Relaxed structures from a DFT study of Mn on Ru's site at the prismatic ⟨a⟩ edge dislocation in Ru (P63/mmc)

They can include metastable forms and reference structures, such as a clean host or a free molecule. Learned potentials proposed many of the starting structures, and made any amorphous part.

The defect in the dipole's cell (MnRu647, net moment 2.8 μB), relaxed in PBEsol with the first 422 atoms held:
648
Lattice="36.5623 0 0 1.2785 27.9945 0 0 0 8.4954" pbc="T T T"
Ru 33.139 1.44 0.001
Ru 16.396 1.511 0.001
Ru 13.59 1.647 0.001
Ru 35.95 1.571 0.001
Ru 2.203 1.706 0.001
Ru 5.069 1.844 0.001
Ru 10.767 1.772 0.001
Ru 7.897 1.909 0.001
Ru 20.654 3.629 0.001
Ru 28.887 3.576 0.001
Ru 17.89 3.741 0.001
Ru 31.65 3.666 0.001
Ru 34.426 3.784 0.001
Ru 0.657 3.914 0.001
Ru 15.121 3.865 0.001
Ru 12.313 3.998 0.001
Ru 3.474 4.056 0.001
Ru 9.509 4.143 0.001
Ru 6.395 4.243 0.001
Ru 22.066 5.915 0.001
Ru 24.777 5.869 0.001
Ru 27.488 5.876 0.001
Ru 30.207 5.932 0.001
Ru 19.352 6 0.001
Ru 32.933 6.026 0.001
Ru 16.627 6.112 0.001
Ru 35.669 6.143 0.001
Ru 13.882 6.231 0.001
Ru 1.887 6.271 0.001
Ru 4.671 6.44 0
Ru 8.126 6.424 0.002
Ru 11.076 6.373 0.001
Ru 23.445 8.224 0.001
Ru 26.122 8.202 0.002
Ru 28.802 8.229 0.001
Ru 20.774 8.295 0.001
Ru 31.477 8.304 0.001
Ru 18.115 8.397 0.001
Ru 34.137 8.417 0.001
Ru 15.479 8.521 0.001
Ru 36.764 8.554 0.001
Ru 2.775 8.739 0.001
Ru 12.884 8.674 0.001
Ru 5.314 8.927 0
Ru 10.343 8.872 0.001
Ru 7.816 8.973 0
Ru 24.787 10.545 0.002
Ru 27.44 10.544 0.001
Ru 22.142 10.601 0.001
Ru 30.089 10.6 0.002
Ru 19.509 10.702 0.001
Ru 32.725 10.705 0.001
Ru 16.89 10.828 0.001
Ru 35.343 10.842 0.001
Ru 1.378 11.002 0.001
Ru 14.286 10.968 0.001
Ru 11.699 11.111 0
Ru 3.963 11.15 0
Ru 9.12 11.232 0
Ru 6.54 11.268 0
Ru 18.256 13.143 0.001
Ru 33.964 13.14 0.001
Ru 15.657 13.281 0.001
Ru 36.562 13.297 0.001
Ru 2.6 13.446 0.001
Ru 13.059 13.422 0.001
Ru 10.453 13.534 0
Ru 5.211 13.555 0
Ru 7.834 13.588 0
Ru 17.01 15.596 0.001
Ru 35.2 15.591 0.001
Ru 1.245 15.732 0.001
Ru 14.404 15.726 0.001
Ru 3.868 15.844 0.001
Ru 11.784 15.834 0.001
Ru 6.508 15.903 0
Ru 9.151 15.898 0
Ru 15.769 18.034 0.001
Ru 36.43 18.025 0.001
Ru 2.503 18.141 0.001
Ru 13.133 18.141 0.001
Ru 5.159 18.216 0.001
Ru 7.822 18.243 0
Ru 10.483 18.217 0.001
Ru 1.092 20.422 0.001
Ru 14.523 20.439 0.001
Ru 3.776 20.514 0.001
Ru 11.845 20.524 0.001
Ru 6.469 20.566 0.001
Ru 9.158 20.57 0.001
Ru 2.343 22.786 0.001
Ru 13.249 22.813 0.001
Ru 5.077 22.868 0.001
Ru 7.804 22.904 0.001
Ru 10.526 22.884 0.001
Ru 37.432 25.022 0.001
Ru 3.651 25.136 0.001
Ru 14.694 25.067 0.001
Ru 6.417 25.216 0.001
Ru 9.171 25.229 0.001
Ru 11.925 25.176 0.001
Ru 35.924 27.229 0.001
Ru 16.175 27.292 0.001
Ru 2.173 27.36 0.001
Ru 13.38 27.418 0.001
Ru 4.981 27.483 0.001
Ru 10.567 27.534 0.001
Ru 7.786 27.562 0.001
Ru 14.957 0.839 2.125
Ru 34.579 0.771 2.125
Ru 0.827 0.902 2.125
Ru 3.659 1.037 2.125
Ru 12.157 0.965 2.125
Ru 6.496 1.134 2.125
Ru 9.307 1.102 2.125
Ru 19.245 2.928 2.125
Ru 30.288 2.863 2.125
Ru 16.472 3.05 2.125
Ru 33.07 2.978 2.125
Ru 35.86 3.106 2.125
Ru 2.108 3.243 2.125
Ru 13.678 3.187 2.125
Ru 10.872 3.315 2.124
Ru 4.968 3.399 2.125
Ru 7.934 3.515 2.124
Ru 23.413 5.112 2.125
Ru 26.134 5.093 2.125
Ru 28.861 5.13 2.125
Ru 20.689 5.183 2.125
Ru 31.595 5.213 2.125
Ru 17.957 5.288 2.125
Ru 34.339 5.323 2.125
Ru 0.541 5.446 2.125
Ru 15.217 5.404 2.125
Ru 12.43 5.527 2.125
Ru 3.346 5.568 2.125
Ru 6.318 5.638 2.125
Ru 9.603 5.611 2.124
Ru 24.779 7.427 2.125
Ru 27.469 7.432 2.125
Ru 22.092 7.472 2.125
Ru 30.161 7.484 2.125
Ru 19.414 7.556 2.125
Ru 32.845 7.577 2.125
Ru 16.748 7.666 2.125
Ru 35.508 7.695 2.125
Ru 1.57 7.84 2.125
Ru 14.112 7.795 2.125
Ru 4.108 8.04 2.125
Ru 6.596 8.019 2.122
Ru 11.534 7.96 2.124
Ru 9.025 8.075 2.125
Ru 23.453 9.779 2.125
Ru 26.115 9.755 2.125
Ru 28.778 9.782 2.125
Ru 20.803 9.855 2.125
Ru 31.433 9.858 2.125
Ru 18.169 9.961 2.125
Ru 34.069 9.974 2.125
Ru 15.552 10.085 2.125
Ru 36.681 10.11 2.125
Ru 12.957 10.219 2.124
Ru 2.706 10.267 2.124
Ru 5.28 10.43 2.124
Ru 10.38 10.374 2.124
Ru 7.823 10.495 2.124
Ru 19.533 12.269 2.125
Ru 32.691 12.267 2.125
Ru 16.926 12.399 2.125
Ru 35.298 12.409 2.125
Ru 14.328 12.541 2.125
Ru 1.331 12.571 2.125
Ru 3.927 12.704 2.124
Ru 11.735 12.678 2.124
Ru 6.529 12.803 2.124
Ru 9.135 12.777 2.124
Ru 15.679 14.852 2.125
Ru 36.534 14.86 2.125
Ru 2.579 14.997 2.124
Ru 13.073 14.981 2.124
Ru 5.198 15.096 2.124
Ru 7.83 15.126 2.124
Ru 10.457 15.081 2.124
Ru 1.212 17.295 2.125
Ru 14.427 17.294 2.125
Ru 3.847 17.399 2.124
Ru 11.796 17.395 2.124
Ru 6.497 17.454 2.124
Ru 9.149 17.451 2.124
Ru 2.46 19.695 2.125
Ru 13.163 19.7 2.124
Ru 5.136 19.769 2.124
Ru 7.815 19.795 2.124
Ru 10.493 19.772 2.124
Ru 1.005 21.973 2.125
Ru 14.585 21.995 2.125
Ru 3.73 22.066 2.125
Ru 6.45 22.121 2.124
Ru 9.16 22.127 2.124
Ru 11.872 22.081 2.124
Ru 2.289 24.333 2.125
Ru 5.052 24.422 2.124
Ru 10.537 24.442 2.125
Ru 13.284 24.367 2.125
Ru 7.796 24.463 2.124
Ru 14.748 26.611 2.125
Ru 37.363 26.559 2.125
Ru 3.606 26.682 2.125
Ru 11.949 26.733 2.125
Ru 6.4 26.777 2.125
Ru 9.174 26.795 2.124
Ru 33.139 1.44 4.249
Ru 16.396 1.511 4.249
Ru 13.59 1.647 4.249
Ru 35.95 1.571 4.249
Ru 2.203 1.706 4.249
Ru 5.069 1.844 4.248
Ru 10.767 1.772 4.249
Ru 7.897 1.909 4.248
Ru 20.654 3.629 4.249
Ru 28.887 3.576 4.249
Ru 17.89 3.741 4.249
Ru 31.65 3.666 4.249
Ru 34.426 3.784 4.249
Ru 0.657 3.914 4.249
Ru 15.121 3.864 4.249
Ru 12.313 3.998 4.249
Ru 3.474 4.056 4.248
Ru 9.509 4.143 4.249
Ru 6.395 4.243 4.249
Ru 22.066 5.915 4.249
Ru 24.777 5.869 4.249
Ru 27.488 5.876 4.249
Ru 30.207 5.932 4.249
Ru 19.352 6 4.249
Ru 32.933 6.026 4.249
Ru 16.627 6.112 4.249
Ru 35.669 6.143 4.249
Ru 13.882 6.231 4.248
Ru 1.887 6.271 4.248
Ru 4.671 6.439 4.248
Ru 8.126 6.424 4.25
Ru 11.076 6.373 4.249
Ru 23.445 8.224 4.249
Ru 26.122 8.202 4.249
Ru 28.802 8.229 4.249
Ru 20.774 8.295 4.249
Ru 31.477 8.304 4.249
Ru 18.115 8.397 4.249
Ru 34.137 8.417 4.249
Ru 15.479 8.521 4.249
Ru 36.764 8.554 4.249
Ru 2.775 8.739 4.248
Ru 12.884 8.674 4.248
Ru 5.314 8.927 4.248
Ru 10.343 8.872 4.249
Ru 7.816 8.973 4.247
Ru 24.787 10.545 4.249
Ru 27.44 10.544 4.249
Ru 22.142 10.601 4.249
Ru 30.089 10.6 4.249
Ru 19.509 10.702 4.249
Ru 32.725 10.705 4.249
Ru 16.89 10.828 4.249
Ru 35.343 10.842 4.249
Ru 1.378 11.002 4.248
Ru 14.286 10.968 4.249
Ru 11.699 11.111 4.248
Ru 3.963 11.15 4.248
Ru 9.12 11.232 4.248
Ru 6.54 11.268 4.248
Ru 18.256 13.143 4.249
Ru 33.964 13.14 4.249
Ru 15.657 13.281 4.249
Ru 36.562 13.297 4.249
Ru 2.6 13.446 4.248
Ru 13.059 13.422 4.248
Ru 10.453 13.534 4.248
Ru 5.211 13.555 4.248
Ru 7.834 13.588 4.248
Ru 17.01 15.596 4.249
Ru 35.2 15.591 4.249
Ru 1.245 15.732 4.248
Ru 14.404 15.726 4.248
Ru 3.868 15.844 4.248
Ru 11.784 15.834 4.248
Ru 6.508 15.903 4.248
Ru 9.151 15.898 4.248
Ru 15.769 18.034 4.249
Ru 36.43 18.025 4.249
Ru 2.503 18.141 4.248
Ru 13.133 18.141 4.248
Ru 5.159 18.216 4.248
Ru 7.822 18.243 4.248
Ru 10.483 18.217 4.248
Ru 1.092 20.422 4.249
Ru 14.523 20.439 4.248
Ru 3.776 20.514 4.248
Ru 11.845 20.524 4.248
Ru 6.469 20.566 4.248
Ru 9.158 20.57 4.248
Ru 2.343 22.786 4.249
Ru 13.249 22.813 4.248
Ru 5.077 22.868 4.248
Ru 7.804 22.904 4.248
Ru 10.526 22.884 4.248
Ru 37.432 25.022 4.249
Ru 3.651 25.136 4.249
Ru 14.694 25.067 4.249
Ru 6.417 25.216 4.248
Ru 9.171 25.229 4.248
Ru 11.925 25.176 4.248
Ru 35.924 27.229 4.249
Ru 16.175 27.292 4.249
Ru 2.173 27.36 4.249
Ru 13.38 27.418 4.249
Ru 4.981 27.483 4.249
Ru 10.567 27.534 4.248
Ru 7.786 27.562 4.248
Ru 14.957 0.839 6.372
Ru 34.579 0.771 6.373
Ru 0.827 0.902 6.372
Ru 3.659 1.037 6.372
Ru 12.157 0.965 6.373
Ru 6.496 1.134 6.372
Ru 9.307 1.102 6.372
Ru 19.245 2.928 6.373
Ru 30.288 2.863 6.373
Ru 16.472 3.05 6.373
Ru 33.07 2.978 6.373
Ru 35.86 3.106 6.372
Ru 2.108 3.243 6.372
Ru 13.678 3.187 6.373
Ru 10.872 3.315 6.372
Ru 4.968 3.399 6.372
Ru 7.934 3.515 6.372
Ru 23.413 5.112 6.373
Ru 26.134 5.093 6.373
Ru 28.861 5.13 6.373
Ru 20.689 5.183 6.373
Ru 31.595 5.213 6.373
Ru 17.957 5.288 6.373
Ru 34.339 5.323 6.372
Ru 0.541 5.446 6.372
Ru 15.217 5.404 6.373
Ru 12.43 5.527 6.373
Ru 3.346 5.568 6.373
Ru 6.318 5.638 6.373
Ru 9.602 5.611 6.372
Ru 24.779 7.427 6.373
Ru 27.469 7.432 6.373
Ru 22.092 7.472 6.373
Ru 30.161 7.484 6.373
Ru 19.414 7.556 6.373
Ru 32.845 7.577 6.372
Ru 16.748 7.666 6.373
Ru 35.508 7.695 6.373
Ru 1.57 7.84 6.373
Ru 14.112 7.795 6.372
Ru 4.108 8.04 6.372
Ru 6.596 8.019 6.37
Ru 11.534 7.96 6.372
Ru 9.025 8.075 6.372
Ru 23.453 9.779 6.373
Ru 26.115 9.755 6.373
Ru 28.778 9.782 6.373
Ru 20.803 9.855 6.373
Ru 31.433 9.858 6.373
Ru 18.169 9.961 6.373
Ru 34.069 9.974 6.373
Ru 15.552 10.085 6.372
Ru 36.681 10.11 6.372
Ru 12.957 10.219 6.372
Ru 2.706 10.267 6.372
Ru 5.28 10.43 6.371
Ru 10.38 10.374 6.372
Ru 7.823 10.495 6.371
Ru 19.533 12.269 6.373
Ru 32.691 12.267 6.373
Ru 16.926 12.399 6.372
Ru 35.298 12.409 6.372
Ru 14.328 12.541 6.372
Ru 1.331 12.571 6.372
Ru 3.927 12.704 6.372
Ru 11.735 12.678 6.372
Ru 6.529 12.803 6.371
Ru 9.135 12.777 6.371
Ru 15.679 14.852 6.372
Ru 36.534 14.86 6.372
Ru 2.579 14.997 6.372
Ru 13.073 14.981 6.372
Ru 5.198 15.096 6.371
Ru 7.83 15.126 6.372
Ru 10.457 15.081 6.371
Ru 1.212 17.295 6.372
Ru 14.427 17.294 6.372
Ru 3.847 17.399 6.372
Ru 11.796 17.395 6.372
Ru 6.497 17.454 6.372
Ru 9.149 17.451 6.372
Ru 2.46 19.695 6.372
Ru 13.163 19.7 6.372
Ru 5.136 19.769 6.372
Ru 7.815 19.795 6.372
Ru 10.493 19.772 6.372
Ru 1.005 21.973 6.372
Ru 14.585 21.995 6.372
Ru 3.73 22.066 6.372
Ru 6.45 22.121 6.372
Ru 9.16 22.127 6.372
Ru 11.872 22.081 6.372
Ru 2.289 24.333 6.372
Ru 5.052 24.422 6.372
Ru 10.537 24.442 6.372
Ru 13.284 24.367 6.372
Ru 7.796 24.463 6.372
Ru 14.748 26.611 6.372
Ru 37.363 26.559 6.372
Ru 3.606 26.682 6.372
Ru 11.949 26.733 6.372
Ru 6.4 26.777 6.372
Ru 9.174 26.795 6.372
Ru 24.767 1.192 0.001
Ru 27.538 1.213 0.002
Ru 21.996 1.251 0.002
Ru 30.335 1.319 0.001
Ru 19.194 1.383 0.001
Ru 23.402 3.549 0.001
Ru 26.141 3.53 0.001
Ru 23.478 12.916 0.001
Ru 26.106 12.873 0.001
Ru 28.738 12.906 0.001
Ru 20.864 13.015 0.001
Ru 31.356 13.005 0.001
Ru 24.8 15.221 0.001
Ru 27.405 15.202 0.001
Ru 22.2 15.32 0.002
Ru 30.008 15.301 0.002
Ru 32.603 15.431 0.001
Ru 19.608 15.451 0.001
Ru 26.106 17.504 0.002
Ru 23.552 17.622 0
Ru 28.65 17.581 0.001
Ru 31.228 17.737 0.001
Ru 20.973 17.77 0.001
Ru 18.382 17.908 0.001
Ru 33.816 17.889 0.001
Ru 24.899 19.944 0.028
Ru 22.386 20.029 0.003
Ru 27.325 19.979 0.005
Ru 29.825 19.963 0.001
Ru 19.816 20.199 0.004
Ru 32.367 20.166 0.001
Ru 17.184 20.328 0.001
Ru 34.993 20.303 0.001
Ru 24.279 22.335 0.001
Ru 27.748 22.313 0.003
Ru 30.629 22.433 0.001
Ru 21.484 22.47 0.004
Ru 18.709 22.59 0.001
Ru 33.42 22.555 0.001
Ru 15.977 22.708 0.001
Ru 36.168 22.677 0.001
Ru 29.009 24.616 0.009
Ru 23.058 24.676 0.002
Ru 20.253 24.809 0.001
Ru 31.848 24.76 0.001
Ru 17.463 24.947 0.001
Ru 34.651 24.898 0.002
Ru 27.44 26.844 0.001
Ru 24.645 26.867 0.001
Ru 21.784 27.023 0
Ru 30.293 26.965 0.003
Ru 33.119 27.101 0.001
Ru 18.979 27.158 0.002
Ru 23.38 0.444 2.125
Ru 26.15 0.422 2.125
Ru 28.963 0.517 2.125
Ru 20.562 0.573 2.125
Ru 31.768 0.642 2.125
Ru 17.765 0.704 2.125
Ru 22.017 2.813 2.125
Ru 24.768 2.762 2.125
Ru 27.52 2.777 2.125
Ru 24.786 12.1 2.125
Ru 27.43 12.097 2.125
Ru 22.152 12.162 2.125
Ru 30.068 12.157 2.125
Ru 26.102 14.413 2.126
Ru 28.725 14.447 2.126
Ru 23.482 14.462 2.125
Ru 20.876 14.572 2.125
Ru 31.335 14.556 2.125
Ru 18.278 14.712 2.125
Ru 33.935 14.704 2.125
Ru 27.393 16.735 2.126
Ru 24.812 16.764 2.125
Ru 22.235 16.883 2.125
Ru 29.969 16.857 2.126
Ru 19.646 17.022 2.125
Ru 32.557 16.997 2.125
Ru 17.045 17.166 2.125
Ru 35.155 17.158 2.125
Ru 26.118 19.026 2.126
Ru 23.586 19.122 2.125
Ru 28.615 19.08 2.126
Ru 21.043 19.316 2.125
Ru 31.157 19.272 2.125
Ru 33.734 19.446 2.125
Ru 18.451 19.471 2.125
Ru 15.82 19.597 2.125
Ru 36.362 19.581 2.125
Ru 29.361 21.541 2.125
Ru 22.804 21.603 2.125
Ru 25.82 21.586 2.122
Ru 32.079 21.736 2.125
Ru 20.041 21.767 2.125
Ru 17.301 21.881 2.125
Ru 34.846 21.854 2.125
Ru 27.604 23.737 2.125
Ru 24.407 23.828 2.124
Ru 21.62 24 2.124
Ru 30.48 23.953 2.125
Ru 18.809 24.131 2.125
Ru 33.3 24.088 2.125
Ru 36.08 24.216 2.125
Ru 16.046 24.255 2.125
Ru 26.048 26.042 2.125
Ru 23.178 26.214 2.125
Ru 28.878 26.155 2.125
Ru 20.345 26.348 2.125
Ru 31.75 26.296 2.125
Ru 34.557 26.432 2.125
Ru 17.542 26.486 2.125
Ru 24.767 1.192 4.249
Ru 27.538 1.214 4.249
Ru 21.996 1.251 4.248
Ru 30.336 1.319 4.249
Ru 19.194 1.383 4.25
Ru 23.402 3.549 4.249
Ru 26.141 3.53 4.249
Ru 23.478 12.915 4.249
Ru 26.106 12.873 4.249
Ru 28.738 12.906 4.25
Ru 20.864 13.015 4.25
Ru 31.356 13.005 4.25
Ru 24.8 15.221 4.25
Ru 22.2 15.32 4.249
Ru 30.008 15.301 4.25
Ru 32.603 15.431 4.249
Ru 19.608 15.451 4.249
Ru 26.106 17.504 4.25
Ru 31.228 17.738 4.25
Ru 20.973 17.77 4.25
Ru 18.382 17.908 4.25
Ru 33.816 17.889 4.249
Ru 24.898 19.945 4.222
Ru 22.385 20.029 4.247
Ru 27.325 19.979 4.249
Ru 29.825 19.963 4.25
Ru 19.816 20.199 4.245
Ru 32.367 20.166 4.249
Ru 17.184 20.328 4.249
Ru 34.993 20.303 4.249
Ru 27.748 22.313 4.246
Ru 30.628 22.434 4.248
Ru 21.484 22.47 4.246
Ru 18.709 22.59 4.249
Ru 33.42 22.555 4.249
Ru 15.977 22.709 4.249
Ru 36.167 22.677 4.249
Ru 29.008 24.616 4.242
Ru 23.058 24.675 4.249
Ru 20.253 24.809 4.249
Ru 31.849 24.76 4.249
Ru 17.463 24.946 4.248
Ru 34.651 24.898 4.248
Ru 27.44 26.844 4.25
Ru 24.645 26.867 4.25
Ru 21.784 27.023 4.25
Ru 30.293 26.965 4.247
Ru 33.119 27.101 4.249
Ru 18.979 27.158 4.248
Ru 27.405 15.202 4.25
Ru 23.552 17.622 4.251
Ru 28.65 17.581 4.251
Ru 24.282 22.336 4.25
Ru 26.033 24.408 4.257
Ru 23.38 0.445 6.373
Ru 26.151 0.424 6.373
Ru 28.962 0.515 6.373
Ru 20.564 0.57 6.373
Ru 31.768 0.642 6.373
Ru 17.765 0.703 6.372
Ru 22.016 2.813 6.373
Ru 24.769 2.761 6.373
Ru 27.521 2.777 6.373
Ru 24.786 12.1 6.373
Ru 27.429 12.098 6.373
Ru 22.153 12.162 6.373
Ru 30.067 12.157 6.373
Ru 26.101 14.414 6.373
Ru 23.484 14.464 6.373
Ru 28.723 14.451 6.373
Ru 20.877 14.574 6.373
Ru 31.333 14.557 6.373
Ru 18.279 14.713 6.373
Ru 33.934 14.705 6.373
Ru 27.389 16.743 6.373
Ru 24.812 16.765 6.373
Ru 22.236 16.891 6.373
Ru 29.967 16.862 6.373
Ru 19.645 17.021 6.373
Ru 32.556 16.998 6.373
Ru 17.045 17.166 6.373
Ru 35.155 17.157 6.373
Ru 23.592 19.138 6.372
Ru 26.098 19.063 6.373
Ru 28.605 19.093 6.373
Ru 21.043 19.319 6.373
Ru 31.154 19.274 6.373
Ru 33.733 19.447 6.373
Ru 18.453 19.473 6.373
Ru 15.82 19.597 6.372
Ru 36.362 19.581 6.373
Ru 29.373 21.546 6.374
Ru 22.747 21.589 6.372
Mn 25.968 21.639 6.374
Ru 32.082 21.738 6.373
Ru 20.045 21.77 6.373
Ru 17.299 21.881 6.373
Ru 34.846 21.854 6.373
Ru 24.421 23.812 6.372
Ru 27.639 23.766 6.373
Ru 21.62 23.998 6.373
Ru 30.475 23.955 6.373
Ru 18.809 24.131 6.372
Ru 33.303 24.089 6.373
Ru 36.079 24.216 6.373
Ru 16.047 24.255 6.373
Ru 26.044 26.04 6.373
Ru 23.182 26.206 6.372
Ru 28.889 26.156 6.373
Ru 20.342 26.348 6.373
Ru 31.749 26.298 6.373
Ru 34.558 26.432 6.373
Ru 17.542 26.486 6.372
Ru 26.032 24.408 8.491
